Relaxed structures: amorphous SiO2/HfO2 with an oxide layer of 75% Ho and 25% Dy

Each slab has the added oxide between SiO2 below and HfO2 above. Learned potentials melted, quenched and relaxed it. DFT then relaxed only its middle, for up to 12 steps.

A slab (Dy2Hf24Ho6O108Si24), relaxed in r2SCAN:
164
Lattice="10.5 0 0 0 10.5 0 0 0 29" pbc="T T F"
O 2.17 0.05 5.133
O 9.89 1.242 5.093
O 4.675 0.869 5.158
O 7.197 1.579 5.335
O 4.207 8.718 5.495
O 5.341 3.475 5.614
Si 0.76 0.581 5.786
Si 3.661 10.243 5.763
Si 5.706 1.906 5.878
O 4.379 6.017 5.872
O 2.787 3.875 5.975
Si 8.631 1.666 6.086
Si 4.265 4.461 6.327
Si 4.683 7.5 6.485
O 0.191 9.733 6.492
O 0.354 4.46 6.643
O 1.183 1.843 6.711
O 8.65 3.185 6.675
O 6.298 7.531 6.747
Si 1.56 3.396 6.922
O 8.454 5.859 7.05
O 8.646 0.603 7.328
Si 9.352 4.511 7.279
O 3.704 10.429 7.388
O 5.608 1.663 7.495
Si 7.62 7.162 7.634
O 8.622 8.437 7.631
Si 9.533 9.768 7.635
O 3.813 7.754 7.841
O 4.452 4.374 7.952
Si 4.726 0.668 8.418
O 2.054 3.38 8.468
O 9.582 4.357 8.875
Si 3.241 4.324 9.048
O 6.987 6.774 9.051
Si 2.884 7.354 9.113
O 10.285 9.977 9.071
O 5.762 10.119 9.118
O 2.627 5.781 9.174
O 1.397 7.995 9.174
O 3.944 1.452 9.555
Si 0.876 9.284 10.078
O 2.4 9.965 10.35
Si 9.475 4.909 10.388
O 3.64 3.759 10.538
O 9.062 6.5 10.537
Si 7.529 7.125 10.516
O 3.675 7.718 10.499
Si 6.322 9.981 10.643
Si 3.269 2.139 10.828
O 7.328 8.694 10.786
O 1.645 2.089 10.89
O 0.342 4.463 11.108
O 7.047 0.75 11.246
O 8.238 4.179 11.211
Si 3.434 9.104 11.29
O 0.277 9.103 11.541
O 4.936 9.753 11.521
O 6.613 6.305 11.58
Si 0.801 3.091 11.878
O 3.978 1.814 12.241
Si 7.276 4.994 12.328
Dy 7.867 2.144 12.561
O 10.049 2.359 12.59
O 6.247 3.794 12.658
O 2.903 9.149 12.805
O 1.815 3.448 13.079
Ho 4.044 3.861 13.194
O 8.096 5.545 13.571
Dy 0.809 9.364 13.631
Ho 4.293 0.086 13.739
O 5.403 8.338 14.192
O 8.764 9.099 14.236
O 1.074 7.39 14.421
Ho 7.414 7.451 14.401
O 7.611 1.117 14.458
O 2.958 5.337 14.478
O 2.369 0.748 14.599
O 10.226 0.523 14.822
Ho 0.781 2.451 14.793
Si 8.697 0.023 15.017
Si 1.562 6.025 15.026
O 4.675 3.248 15.092
O 0.252 4.975 15.159
O 4.807 10.431 15.85
O 9.167 3.127 15.941
Hf 4.792 8.354 16.069
O 2.263 3.043 16.29
Si 9.563 4.656 16.272
Hf 3.796 4.49 16.354
O 8.278 5.653 16.373
O 5.071 6.202 16.398
O 7.023 8.084 16.385
O 8.32 0.009 16.628
O 2.104 6.055 16.582
Ho 3.044 1.043 16.704
O 2.869 8.905 16.658
Ho 7.455 2.099 17
O 5.734 4.036 17.641
Hf 6.769 6.044 17.741
O 10.352 4.64 17.767
O 1.128 0.397 17.98
Hf 7.275 9.313 18.032
O 0.36 7.62 18.1
O 5.448 8.153 18.058
O 6.304 0.583 18.166
Hf 1.876 9.022 18.331
O 3.128 4.601 18.529
Hf 1.529 5.792 18.452
O 3.921 2.044 18.609
O 8.907 2.137 18.699
O 7.923 7.411 18.822
O 7.858 4.744 19.01
O 2.702 7.255 19.211
O 8.849 9.721 19.257
Hf 10.261 0.765 19.429
Hf 4.807 3.905 19.4
O 3.503 9.718 19.362
Hf 4.947 0.687 19.634
Hf 9.504 3.957 19.567
Hf 4.526 7.848 19.737
Hf 9.664 7.847 19.67
O 5.459 5.936 19.767
O 0.214 5.833 20.083
O 0.645 9.36 20.14
O 5.907 2.418 20.22
O 0.507 2.478 20.162
O 5.964 9.366 20.19
O 4.6 0.664 21.776
O 9.85 0.662 21.77
O 4.609 4.157 21.775
O 9.86 4.151 21.771
O 4.602 7.666 21.779
O 9.854 7.661 21.772
O 1.878 0.662 21.97
O 7.128 0.66 21.972
O 1.887 4.159 21.964
O 7.137 4.159 21.963
O 1.88 7.661 21.971
O 7.129 7.662 21.973
Hf 0.766 2.411 22.256
Hf 6.016 2.411 22.259
Hf 0.771 5.907 22.255
Hf 6.02 5.908 22.26
Hf 0.765 9.412 22.257
Hf 6.013 9.412 22.265
Hf 3.349 0.662 23.361
Hf 8.601 0.659 23.357
Hf 3.353 4.159 23.358
Hf 8.604 4.156 23.355
Hf 3.351 7.661 23.361
Hf 8.604 7.659 23.357
O 4.644 2.411 23.733
O 9.894 2.406 23.73
O 4.647 5.91 23.729
O 9.898 5.905 23.723
O 4.642 9.416 23.737
O 9.894 9.411 23.727
O 2.201 2.414 23.785
O 7.454 2.412 23.785
O 2.207 5.908 23.784
O 7.459 5.907 23.785
O 2.202 9.411 23.784
O 7.454 9.41 23.787

A slab (Dy2Hf24Ho6O108Si24), relaxed in r2SCAN:
164
Lattice="10.5 0 0 0 10.5 0 0 0 29" pbc="T T F"
O 2.688 8.373 5.234
O 8.114 7.74 5.331
O 5.634 8.903 5.273
O 8.917 5.226 5.566
O 0.233 7.231 5.555
O 9.83 2.774 5.778
O 2.514 5.866 5.904
Si 4.132 8.754 5.936
O 7.098 3.295 5.982
Si 9.237 6.753 5.994
O 1.936 1.716 6.054
Si 1.753 7.309 6.081
Si 7.04 8.724 6.078
O 4.581 2.198 6.243
O 4.945 4.82 6.224
Si 8.638 3.799 6.279
O 7.721 10.191 6.297
O 3.812 10.216 6.543
O 10.269 0.332 6.65
Si 0.407 1.832 6.605
Si 5.612 3.394 6.647
Si 3.354 1.25 6.755
Si 3.883 5.871 6.799
O 4.424 7.41 6.824
Si 8.854 0.055 7.409
O 9.16 6.843 7.617
O 6.888 8.104 7.599
O 1.863 7.658 7.701
O 8.757 3.938 7.906
O 0.353 2.418 8.144
O 3.043 1.366 8.323
O 8.46 1.379 8.259
O 5.71 3.415 8.252
O 3.432 5.638 8.354
Si 8.254 7.881 8.471
O 9.001 9.326 8.454
Si 9.342 2.672 8.737
Si 2.546 6.866 8.979
Si 3.593 1.101 9.796
O 3.393 7.945 9.824
O 4.964 0.218 9.886
Si 5.596 3.23 9.859
O 1.372 6.216 9.899
O 7.995 7.501 10
O 4.098 2.651 10.264
O 9.402 3.012 10.296
O 6.637 2.108 10.421
O 5.742 4.602 10.697
O 7.445 10.06 10.849
Si 6.177 0.614 10.946
O 2.473 0.815 10.867
O 5.757 8.155 10.997
Si 7.309 8.448 11.138
Si 4.204 7.902 11.217
Si 0.608 6.543 11.304
O 0.008 8.011 11.39
O 9.844 5.411 11.515
Si 9.891 3.758 11.637
O 4.139 6.391 11.779
Si 5.076 5.119 12.104
Ho 2.7 2.451 12.195
O 0.741 3.184 12.214
O 3.668 9.04 12.214
O 5.633 0.642 12.45
O 1.598 6.162 12.518
O 7.917 8.066 12.592
O 8.665 3.602 12.746
O 4.183 3.972 12.861
Ho 9.912 9.136 13.093
O 6.224 5.484 13.197
Ho 8.358 5.976 13.441
Si 3.006 9.768 13.501
O 2.703 0.882 13.74
O 1.611 8.966 13.669
O 8.443 0.875 13.826
Si 8.229 2.538 13.944
O 10.075 7.243 14.053
O 6.673 2.79 14.22
Hf 1.79 6.851 14.343
Ho 6.058 0.397 14.52
O 4.075 9.55 14.742
O 3.615 6.239 14.767
Dy 5.127 4.296 14.933
O 9.272 2.824 15.144
O 9.466 9.323 15.403
O 0.805 5.629 15.578
O 8.57 5.86 15.677
Hf 9.283 0.742 15.918
O 4.82 1.745 15.888
Dy 4.728 7.686 15.95
O 6.01 5.943 15.993
Ho 2.7 1.054 16.109
Hf 9.899 7.357 16.119
O 1.467 8.201 16.117
O 6.423 9.152 16.167
O 7.284 1.216 16.326
O 0.594 1.419 16.265
Ho 0.297 3.795 16.509
Si 6.017 1.959 17.031
O 6.136 3.567 17.133
O 2.575 3.09 17.165
Hf 7.317 5.316 17.347
O 8.83 3.881 17.647
O 8.303 7.546 17.7
O 8.967 0.029 17.825
O 3.566 7.232 17.754
O 2.973 10.185 17.759
O 0.32 6.966 17.999
Hf 7.233 9.342 17.95
Hf 1.916 8.372 18.052
O 5.704 0.988 18.314
O 0.728 4.394 18.699
O 6.139 6.066 18.785
O 5.605 8.889 19.031
Hf 2.429 3.468 19.088
O 0.6 1.99 19.34
Hf 9.517 7.354 19.441
O 0.472 9.067 19.375
Hf 4.221 10.499 19.375
Hf 9.986 0.357 19.538
Hf 9.562 3.567 19.467
Hf 4.561 6.922 19.467
O 3.275 5.28 19.829
O 3.273 1.76 19.881
O 8.736 5.465 19.868
O 3.196 8.737 19.919
O 8.379 8.979 19.905
O 8.55 1.832 19.951
O 4.462 0.108 21.567
O 9.711 0.109 21.566
O 4.457 3.617 21.564
O 9.709 3.61 21.567
O 4.464 7.11 21.564
O 9.712 7.112 21.564
O 1.936 0.111 21.762
O 7.186 0.11 21.758
O 1.932 3.611 21.762
O 7.183 3.611 21.761
O 1.938 7.113 21.756
O 7.188 7.112 21.764
Hf 3.051 5.362 22.048
Hf 8.299 5.361 22.05
Hf 3.048 1.861 22.051
Hf 8.3 1.861 22.05
Hf 3.055 8.862 22.05
Hf 8.304 8.861 22.051
Hf 0.467 0.109 23.15
Hf 5.72 0.109 23.148
Hf 5.712 3.611 23.148
Hf 0.469 7.111 23.146
Hf 0.463 3.61 23.15
Hf 5.717 7.111 23.15
O 4.423 1.867 23.519
O 9.671 1.862 23.523
O 4.42 5.364 23.525
O 9.672 5.364 23.521
O 4.428 8.86 23.524
O 9.678 8.862 23.524
O 1.612 1.86 23.577
O 6.862 1.859 23.573
O 1.613 5.361 23.572
O 6.861 5.36 23.575
O 1.619 8.859 23.573
O 6.869 8.862 23.576

A slab (Dy2Hf24Ho6O108Si24), relaxed in r2SCAN:
164
Lattice="10.5 0 0 0 10.5 0 0 0 29" pbc="T T F"
O 8.064 9.692 5.042
O 6.904 7.275 5.284
O 8.141 2.042 5.484
O 1.143 9.414 5.547
O 1.685 6.778 5.553
O 9.667 7.594 5.558
O 4.306 6.373 5.68
Si 8.178 8.204 5.748
O 1.596 1.596 5.861
O 2.412 4.269 5.921
Si 8.206 0.493 6.037
Si 0.683 7.931 6.081
O 10.346 3.455 6.236
Si 2.838 5.842 6.207
Si 5.647 7.048 6.336
Si 0.858 0.258 6.429
Si 1.409 3.101 6.494
O 9.749 0.4 6.551
Si 8.802 3.103 6.56
O 8.108 4.556 6.735
O 6.993 0.261 7.132
O 5.395 8.51 7.065
O 7.948 8.412 7.368
O 6.148 6.028 7.484
O 0.767 7.976 7.712
O 2.857 6.079 7.801
Si 6.639 9.309 7.801
O 8.52 2.298 7.957
O 1.36 10.481 7.952
O 1.627 2.932 8.081
Si 7.375 5.182 8.052
Si 0.899 9.18 8.802
O 6.852 3.969 8.986
O 8.229 6.095 9.097
Si 3.003 6.993 9.195
O 4.489 7.597 9.18
Si 7.872 2.763 9.377
O 6.458 9.311 9.38
Si 1.194 3.625 9.464
O 0.715 5.059 9.601
O 2.098 8.345 9.566
O 10.221 9.562 9.81
Si 5.482 8.288 10.234
O 7.107 1.706 10.331
O 9.164 3.3 10.257
O 3.063 6.042 10.548
O 1.517 2.568 10.623
Si 7.891 6.5 10.639
O 6.397 7.073 10.816
O 8.851 7.726 11.094
Si 9.422 9.209 11.173
O 4.752 9.143 11.336
O 8.495 10.44 11.544
O 8.071 5.225 11.64
O 2.026 0.204 11.739
Si 8.937 3.868 11.798
Si 7.558 1.228 11.851
Si 2.286 1.861 11.858
O 3.839 1.989 11.961
Si 2.933 6.442 12.098
O 2.176 7.867 12.154
O 10.457 9.179 12.449
O 8.266 2.565 12.508
Si 1.582 9.312 12.505
O 10.251 4.249 12.629
Ho 4.537 0.097 12.775
O 6.491 0.75 12.93
O 2.084 5.298 12.86
O 4.318 6.615 12.931
O 1.667 2.596 13.235
Si 1.128 4.154 13.407
O 1.858 9.632 14.021
Si 4.627 7.407 14.327
O 4.863 9.024 14.277
O 8.601 0.278 14.947
Ho 10.134 9.357 14.867
O 7.993 4.158 14.984
O 1.078 4.367 15.019
O 8.542 7.91 14.998
O 3.23 7.286 15.164
O 5.841 6.937 15.252
Dy 6.899 9.345 15.351
Ho 7.836 2.203 15.686
Ho 2.308 2.276 15.836
Dy 7.754 6.031 15.777
O 3.684 0.692 15.874
O 0.91 0.496 15.987
Hf 2.249 5.799 16.043
Ho 2.554 9.366 16.028
O 3.58 4.258 16.069
O 0.797 7.567 16.087
O 6.301 0.762 16.23
O 6.632 8.847 17.478
Hf 4.955 0.733 17.631
O 9.059 2.506 17.555
O 6.399 2.884 17.568
O 9.129 5.809 17.648
O 3.69 6.18 17.649
O 9.276 9.261 17.565
O 1.205 2.63 17.748
O 6.34 5.849 17.739
O 4.056 9.305 17.737
O 3.821 2.406 17.751
Hf 4.841 4.214 17.824
O 1.182 5.628 17.777
Ho 10.412 0.635 17.938
Hf 10.406 7.649 17.982
O 1.368 9.265 17.956
Hf 10.241 4.098 18.213
Hf 5.141 7.593 18.16
Hf 7.767 9.364 19.138
Hf 7.549 2.376 19.22
Hf 7.67 5.833 19.344
O 6.233 0.64 19.385
O 8.715 0.645 19.386
Hf 2.467 2.378 19.37
O 3.554 4.224 19.417
Hf 2.454 5.953 19.404
O 8.802 7.593 19.433
Hf 2.631 9.442 19.447
O 3.6 0.669 19.463
O 8.79 4.095 19.586
O 1.008 7.484 19.742
O 3.642 7.642 19.671
O 1.107 0.716 19.787
O 0.996 4.134 19.826
O 6.238 4.164 19.772
O 6.296 7.605 19.788
O 2.155 2.386 21.43
O 7.411 2.383 21.439
O 2.16 5.882 21.43
O 7.41 5.876 21.435
O 2.155 9.379 21.43
O 7.405 9.385 21.437
O 4.881 2.382 21.624
O 10.131 2.386 21.635
O 4.883 5.882 21.632
O 10.132 5.886 21.627
O 4.879 9.385 21.632
O 10.125 9.382 21.622
Hf 0.741 0.632 21.91
Hf 5.996 0.634 21.922
Hf 0.746 4.136 21.916
Hf 5.997 4.131 21.918
Hf 0.745 7.636 21.912
Hf 5.993 7.633 21.918
Hf 3.408 2.382 23.014
Hf 8.659 2.383 23.025
Hf 3.407 5.881 23.018
Hf 8.661 5.882 23.02
Hf 3.404 9.382 23.017
Hf 8.659 9.382 23.019
O 2.108 0.632 23.383
O 4.55 0.637 23.443
O 7.361 0.636 23.398
O 9.803 0.628 23.438
O 2.11 4.137 23.393
O 4.552 4.128 23.438
O 7.362 4.132 23.396
O 9.805 4.137 23.443
O 2.112 7.634 23.387
O 4.553 7.631 23.443
O 7.364 7.632 23.389
O 9.806 7.635 23.44

A slab (Dy2Hf24Ho6O108Si24), relaxed in r2SCAN:
164
Lattice="10.5 0 0 0 10.5 0 0 0 29" pbc="T T F"
O 3.106 8.949 5.164
O 0.48 10.253 5.193
O 5.95 8.423 5.315
O 4.925 0.256 5.644
Si 4.584 9.181 5.842
O 8.492 9.428 5.752
O 8.967 1.576 5.893
Si 1.683 9.349 5.887
O 7.892 6.78 5.99
Si 9.61 0.079 6.071
Si 7.364 8.308 6.159
O 0.907 7.991 6.28
O 6.48 2.259 6.407
O 8.209 4.13 6.583
O 10.202 5.732 6.703
Si 5.309 1.259 6.848
Si 8.014 2.541 6.815
Si 8.597 5.654 6.934
O 3.987 2.076 7.217
O 2.145 10.183 7.199
Si 0.682 6.831 7.359
O 4.511 8.769 7.436
O 10.131 0.107 7.629
O 2.105 6.207 7.73
O 7.072 8.589 7.742
O 5.833 0.377 8.111
Si 1.116 0.447 8.192
O 1.533 2.036 8.177
O 8.243 2.182 8.387
Si 3.064 2.583 8.415
Si 5.747 9.278 8.381
O 3.358 4.165 8.483
O 8.265 6.064 8.484
O 0.012 7.313 8.763
Si 2.675 5.5 9.05
O 4.015 6.464 9.243
Si 9.152 6.895 9.578
O 1.227 10.377 9.65
O 3.704 1.898 9.716
O 5.25 8.72 9.868
Si 8.399 2.128 10.011
Si 4.04 7.682 10.269
O 2.466 8.227 10.336
O 8.364 7.995 10.396
O 8.148 3.637 10.543
O 7.367 1.053 10.642
O 9.868 1.648 10.631
O 2.224 5.332 10.638
O 9.686 5.774 10.651
Si 1.941 9.637 10.854
Si 3.314 1.478 11.193
O 3.288 10.377 11.323
O 1.796 2.03 11.489
Si 8.674 4.854 11.485
Si 0.378 1.256 11.835
O 4.077 7.011 11.776
Si 3.061 5.734 12.041
O 0.801 10.055 11.999
Si 7.352 0.681 12.25
O 4.376 2.058 12.209
O 7.432 5.614 12.241
Ho 7.572 7.986 12.399
O 4.096 4.569 12.499
O 5.977 10.286 12.478
O 8.489 10.071 12.646
O 9.46 4.232 12.783
O 7.54 2.008 13.082
Si 4.113 3.185 13.319
O 2.028 5.836 13.286
O 0.087 1.644 13.354
Dy 0.815 3.828 13.747
O 9.197 7.678 13.723
Ho 7.516 3.961 13.892
Dy 10.159 9.625 14.028
Si 5.324 9.905 13.954
O 5.816 8.344 14.057
O 2.788 2.875 14.174
O 5.445 3.074 14.227
O 3.795 10.293 14.257
O 6.148 0.43 14.986
Si 5.915 1.963 15.41
Ho 2.333 6.459 15.542
Ho 2.637 1.07 15.567
O 0.537 4.775 15.627
O 7.535 5.313 15.608
O 0.721 0.103 15.704
O 4.16 5.175 15.738
Ho 9.316 6.74 15.697
Ho 5.789 6.875 15.712
O 0.648 8.011 15.741
O 7.277 2.697 15.853
O 3.781 7.948 16.2
O 7.78 8.148 16.155
O 4.693 2.156 16.449
O 2.204 2.721 17.248
Hf 7.743 3.93 17.416
Hf 3.986 3.978 17.412
Hf 0.613 9.395 17.364
O 9.495 2.765 17.499
O 2.616 10.497 17.505
O 2.318 5.323 17.557
O 9.316 5.299 17.573
O 9.197 10.422 17.553
O 5.881 4.801 17.719
O 5.829 7.656 17.688
Hf 0.588 3.974 17.752
O 5.819 10.184 17.754
Hf 7.622 9.028 17.918
O 9.71 7.963 18.048
Hf 4.067 8.924 17.952
O 1.996 8.114 18.285
O 7.325 2.382 18.72
Hf 9.346 1.296 19
O 4.172 2.406 19.002
Hf 2.372 1.344 19.08
Hf 5.78 1.135 19.159
Hf 5.859 6.305 19.175
Hf 2.473 6.454 19.233
Hf 9.211 6.451 19.224
O 0.681 2.533 19.313
O 7.545 7.62 19.422
O 0.602 10.47 19.379
O 4.054 5.078 19.515
O 0.592 5.38 19.529
O 4.177 7.582 19.474
O 7.647 5.077 19.573
O 7.64 10.47 19.641
O 4.031 10.387 19.651
O 2.346 1.047 21.253
O 5.847 1.047 21.256
O 9.347 1.048 21.256
O 2.348 6.299 21.262
O 5.847 6.295 21.259
O 9.351 6.299 21.259
O 2.35 3.772 21.451
O 5.849 3.768 21.453
O 9.35 3.772 21.456
O 2.35 9.02 21.454
O 5.85 9.018 21.45
O 9.349 9.02 21.452
Hf 0.6 4.887 21.743
Hf 4.1 4.886 21.741
Hf 7.6 4.884 21.741
Hf 0.598 10.135 21.737
Hf 4.101 10.133 21.736
Hf 7.601 10.135 21.739
Hf 2.349 2.297 22.838
Hf 5.849 2.296 22.842
Hf 9.349 2.297 22.842
Hf 2.348 7.549 22.846
Hf 5.849 7.548 22.843
Hf 9.349 7.548 22.843
O 0.599 1.002 23.209
O 4.099 1.001 23.207
O 7.6 1.001 23.213
O 0.598 6.253 23.217
O 4.101 6.252 23.215
O 7.6 6.252 23.212
O 0.602 3.442 23.266
O 4.099 3.443 23.266
O 7.598 3.442 23.268
O 0.599 8.696 23.266
O 4.1 8.694 23.267
O 7.597 8.693 23.267

A slab (Dy2Hf24Ho6O108Si24), relaxed in r2SCAN:
164
Lattice="10.5 0 0 0 10.5 0 0 0 29" pbc="T T F"
O 5.563 3.87 5.093
O 8.309 4.967 5.107
O 2.836 3.386 5.327
O 0.028 6.51 5.366
O 0.514 9.245 5.482
O 0.252 3.848 5.59
O 1.137 1.319 5.784
Si 7.028 4.199 5.794
Si 9.777 5.136 5.829
O 6.629 0.207 5.987
O 9.182 0.542 6.006
O 7.637 2.713 6.003
Si 4.324 3.213 5.969
O 4.456 1.588 6.097
Si 1.472 2.885 6.063
O 4.326 9.26 6.146
Si 0.607 7.782 6.196
Si 0.201 0.11 6.317
Si 5.103 0.162 6.539
Si 7.81 1.194 6.502
O 2.194 7.564 6.515
O 6.644 5.121 7.089
Si 3.623 8.075 7.085
O 4.559 6.758 7.299
O 4.365 4.037 7.391
O 9.522 5.233 7.416
O 10.154 7.907 7.52
O 1.792 2.909 7.655
Si 5.218 5.362 7.858
O 0.399 10.289 7.939
O 5.194 0.178 8.147
O 7.838 1.337 8.104
O 3.38 8.829 8.511
Si 10.381 8.952 8.752
Si 9.869 4.811 8.921
O 9.174 3.382 9.135
O 8.734 9.215 9.127
Si 1.94 3.469 9.153
O 0.962 4.746 9.198
Si 4.656 9.621 9.257
O 5.38 5.424 9.448
Si 8.47 1.968 9.464
O 6.013 8.762 9.635
O 3.333 3.912 9.791
O 9.393 5.872 10.024
O 9.649 1.021 10.074
O 1.476 2.244 10.06
O 0.334 8.174 10.095
Si 7.538 9.039 10.241
O 3.959 10.344 10.502
O 7.408 2.24 10.643
Si 4.512 4.646 10.58
Si 0.47 1.381 10.914
Si 9.72 7.192 10.877
O 8.134 7.708 11.078
O 1.3 0.035 11.361
O 5.442 3.639 11.389
O 7.408 10.126 11.385
O 3.986 5.626 11.725
Si 2.976 0.148 11.754
Si 6.731 2.894 11.956
O 10.481 2.177 12.228
O 3.239 1.59 12.339
O 10.216 7.152 12.389
O 7.821 3.885 12.691
O 3.014 9.433 12.799
O 6.173 1.925 13.125
Si 4.461 5.904 13.262
Dy 0.7 9.033 13.324
Ho 8.021 7.245 13.448
Dy 7.376 0.085 13.49
O 6.042 6.277 13.518
O 3.538 7.136 13.65
Si 0.428 2.185 13.781
O 9.011 9.101 13.893
Ho 4.016 2.412 14.11
O 0.722 0.646 14.234
O 1.684 3.083 14.207
Si 8.384 4.038 14.214
O 4.347 4.65 14.343
O 9.109 5.484 14.372
O 6.131 9.044 14.402
O 9.527 2.828 14.48
Hf 4.072 8.831 14.569
O 3.771 0.347 14.993
O 1.904 8.965 15.17
O 7.333 3.906 15.432
O 7.725 0.55 15.66
Ho 5.81 5.628 15.849
O 1.036 6.023 15.88
O 7.686 7.139 15.858
Hf 2.008 0.545 16.027
O 3.964 7.502 16.202
Ho 1.393 3.848 16.299
O 3.202 2.427 16.357
Hf 9.548 6.217 16.376
Hf 7.382 9.22 16.377
O 0.519 1.786 16.624
Ho 8.879 2.097 16.682
Hf 2.005 7.62 16.722
O 10.352 8.055 16.755
O 9.735 4.278 17.115
O 5.764 9.341 17.416
O 2.1 9.765 17.582
O 5.351 4.607 17.674
O 2.558 4.685 17.875
O 8.64 9.563 17.866
Hf 3.956 2.981 18.226
O 9.213 6.386 18.458
O 5.513 1.88 18.633
O 1.399 7.263 18.674
Hf 9.904 8.319 18.699
O 8.672 2.447 18.778
O 6.643 7.026 18.868
O 2.527 1.803 18.981
Hf 9.229 4.401 19.18
Hf 5.553 8.633 19.23
Hf 5.66 5.468 19.485
O 4.096 6.861 19.495
Hf 2.199 10.498 19.506
Hf 2.357 5.722 19.554
Ho 7.046 1.407 19.896
O 0.419 9.566 19.948
O 3.934 4.253 20.014
O 7.347 4.356 20.026
O 0.519 4.517 19.985
O 3.887 9.617 19.997
O 7.069 9.687 20.023
O 2.141 0.415 21.655
O 5.646 0.412 21.655
O 9.145 0.416 21.656
O 2.15 5.665 21.669
O 5.649 5.664 21.669
O 9.152 5.669 21.675
O 2.145 3.138 21.86
O 5.648 3.137 21.857
O 9.148 3.141 21.864
O 2.15 8.385 21.852
O 5.648 8.383 21.853
O 9.149 8.388 21.861
Hf 3.898 4.253 22.149
Hf 0.4 9.503 22.137
Hf 3.899 9.501 22.135
Hf 7.397 9.501 22.139
Hf 0.398 4.256 22.156
Hf 7.398 4.255 22.154
Hf 2.145 1.663 23.243
Hf 5.646 1.663 23.242
Hf 9.145 1.663 23.245
Hf 2.151 6.918 23.25
Hf 5.649 6.917 23.252
Hf 9.151 6.92 23.257
O 0.393 0.368 23.612
O 3.896 0.37 23.607
O 7.395 0.368 23.612
O 0.406 5.622 23.632
O 3.901 5.622 23.624
O 7.399 5.622 23.629
O 0.396 2.81 23.678
O 3.896 2.811 23.673
O 7.395 2.81 23.676
O 0.403 8.066 23.671
O 3.899 8.067 23.671
O 7.397 8.065 23.673

A slab (Dy2Hf24Ho6O108Si24), relaxed in r2SCAN:
164
Lattice="10.5 0 0 0 10.5 0 0 0 29" pbc="T T F"
O 8.124 0.929 5.191
O 7.974 6.078 5.335
O 9.106 3.44 5.392
O 7.489 8.835 5.409
O 5.513 0.102 5.505
O 0.269 1.223 5.463
Si 9.298 1.867 5.83
Si 7.098 10.354 5.853
O 2.879 0.58 6.004
O 4.642 2.486 6.096
Si 8.251 4.642 6.114
O 5.643 7.14 6.129
Si 7.268 7.373 6.089
O 6.774 4.021 6.314
O 1.047 9.253 6.268
Si 1.318 0.357 6.384
Si 4.408 0.924 6.388
O 4.247 4.987 6.351
O 2.831 7.26 6.448
Si 5.257 3.793 6.783
Si 4.265 6.544 6.771
Si 1.547 7.996 7.174
O 9.171 1.807 7.45
O 7.22 0.104 7.465
O 9.016 5.047 7.503
O 0.276 7.023 7.457
O 8.074 7.434 7.522
O 1.049 0.831 7.921
O 4.71 0.629 7.978
Si 9.333 6.546 8.077
O 5.75 8.758 8.282
O 5.366 3.629 8.395
O 4.401 6.579 8.393
Si 6.03 10.327 8.519
Si 10.263 1.562 8.602
O 2.059 8.61 8.582
O 0.186 3.1 8.947
O 2.837 3.448 8.955
Si 5.077 7.703 9.351
Si 4.351 3.478 9.678
O 9.557 6.449 9.675
Si 1.477 3.442 9.835
O 6.443 0.132 10.013
O 10.046 0.794 10.001
Si 2.208 8.65 10.178
O 3.827 8.373 10.323
O 4.766 2.082 10.377
O 1.159 4.896 10.478
O 6.013 7.257 10.541
Si 0.271 6.211 10.721
O 1.246 7.486 10.814
O 1.806 10.087 10.763
O 1.574 2.257 10.943
Si 6.082 1.382 10.991
O 4.369 4.51 10.971
Si 0.802 0.819 11.083
O 7.375 2.285 11.187
O 9.958 5.897 12.146
Ho 4.964 7.847 12.324
O 5.601 0.648 12.353
Ho 8.289 3.692 12.356
O 0.194 0.773 12.54
O 6.569 4.721 12.453
Si 4.957 4.572 12.557
O 2.969 8.355 12.92
O 9.729 8.447 13.06
O 4.471 5.966 13.318
Si 9.975 6.927 13.445
O 4.482 3.344 13.505
Si 6.385 0.19 13.675
O 8.015 0.425 13.692
O 6.159 9.064 13.739
O 0.994 6.78 14.112
Hf 10.079 10.185 14.058
Si 2.121 8.056 14.198
O 8.342 3.303 14.461
O 8.932 6.434 14.548
O 1.341 9.338 14.813
O 5.879 1.018 14.994
O 6.562 6.195 15.024
Ho 7.382 8.129 15.338
O 10.29 1.377 15.361
Hf 4.213 2.845 15.461
O 2.969 7.422 15.472
Hf 7.977 4.858 15.597
O 2.487 1.728 15.702
O 3.213 4.638 15.705
Hf 4.714 6.161 15.681
O 9.009 9.563 15.692
Ho 7.963 1.339 15.793
O 6.046 3.884 15.911
Ho 1.361 5.806 16.209
Si 1.037 1.56 16.389
O 9.992 4.79 16.437
O 5.344 8.096 16.384
Dy 2.695 9.166 17.105
O 0.969 0.188 17.374
O 0.933 7.625 17.422
O 4.541 2.574 17.541
O 7.757 7.861 17.546
O 7.95 2.635 17.6
O 0.717 2.661 17.559
O 4.875 5.502 17.57
O 7.511 -0.001 17.662
O 7.779 5.116 17.69
Ho 9.596 9.037 17.803
O 4.399 10.334 17.819
Hf 6.082 3.808 18.051
Hf 6.002 9.031 18.142
Hf 9.544 3.775 18.212
O 3.43 7.805 18.596
Hf 4.42 1.273 19.215
Hf 7.914 6.511 19.29
Hf 0.928 1.098 19.36
Hf 7.859 1.129 19.352
Hf 4.355 6.266 19.358
O 9.572 7.561 19.431
O 2.621 2.018 19.529
O 9.618 2.238 19.54
O 6.168 2.332 19.493
O 6.086 7.554 19.484
O 2.531 5.485 19.723
Dy 1.305 7.445 19.662
O 2.036 9.834 19.692
O 9.495 10.258 19.673
O 6.047 4.965 19.779
O 9.371 4.962 19.756
O 6.072 10.299 19.814
O 0.767 0.912 21.434
O 4.267 0.919 21.431
O 7.767 0.919 21.433
O 0.771 6.162 21.438
O 4.268 6.17 21.436
O 7.767 6.171 21.438
O 0.769 3.636 21.629
O 4.268 3.644 21.632
O 7.771 3.645 21.626
O 0.768 8.886 21.619
O 4.269 8.893 21.633
O 7.767 8.893 21.631
Hf 2.518 4.758 21.921
Hf 6.019 4.762 21.917
Hf 9.521 4.76 21.92
Hf 2.517 10.006 21.913
Hf 6.017 10.01 21.918
Hf 9.518 10.008 21.914
Hf 0.767 2.168 23.019
Hf 4.267 2.171 23.017
Hf 7.768 2.175 23.015
Hf 0.768 7.423 23.018
Hf 4.267 7.421 23.022
Hf 7.767 7.425 23.023
O 2.516 0.876 23.385
O 6.015 0.881 23.388
O 9.517 0.878 23.386
O 2.516 3.318 23.449
O 6.02 3.322 23.441
O 9.518 3.321 23.446
O 2.52 6.129 23.392
O 6.016 6.131 23.39
O 9.518 6.131 23.391
O 2.513 8.571 23.444
O 9.521 8.573 23.442
O 6.018 8.573 23.45
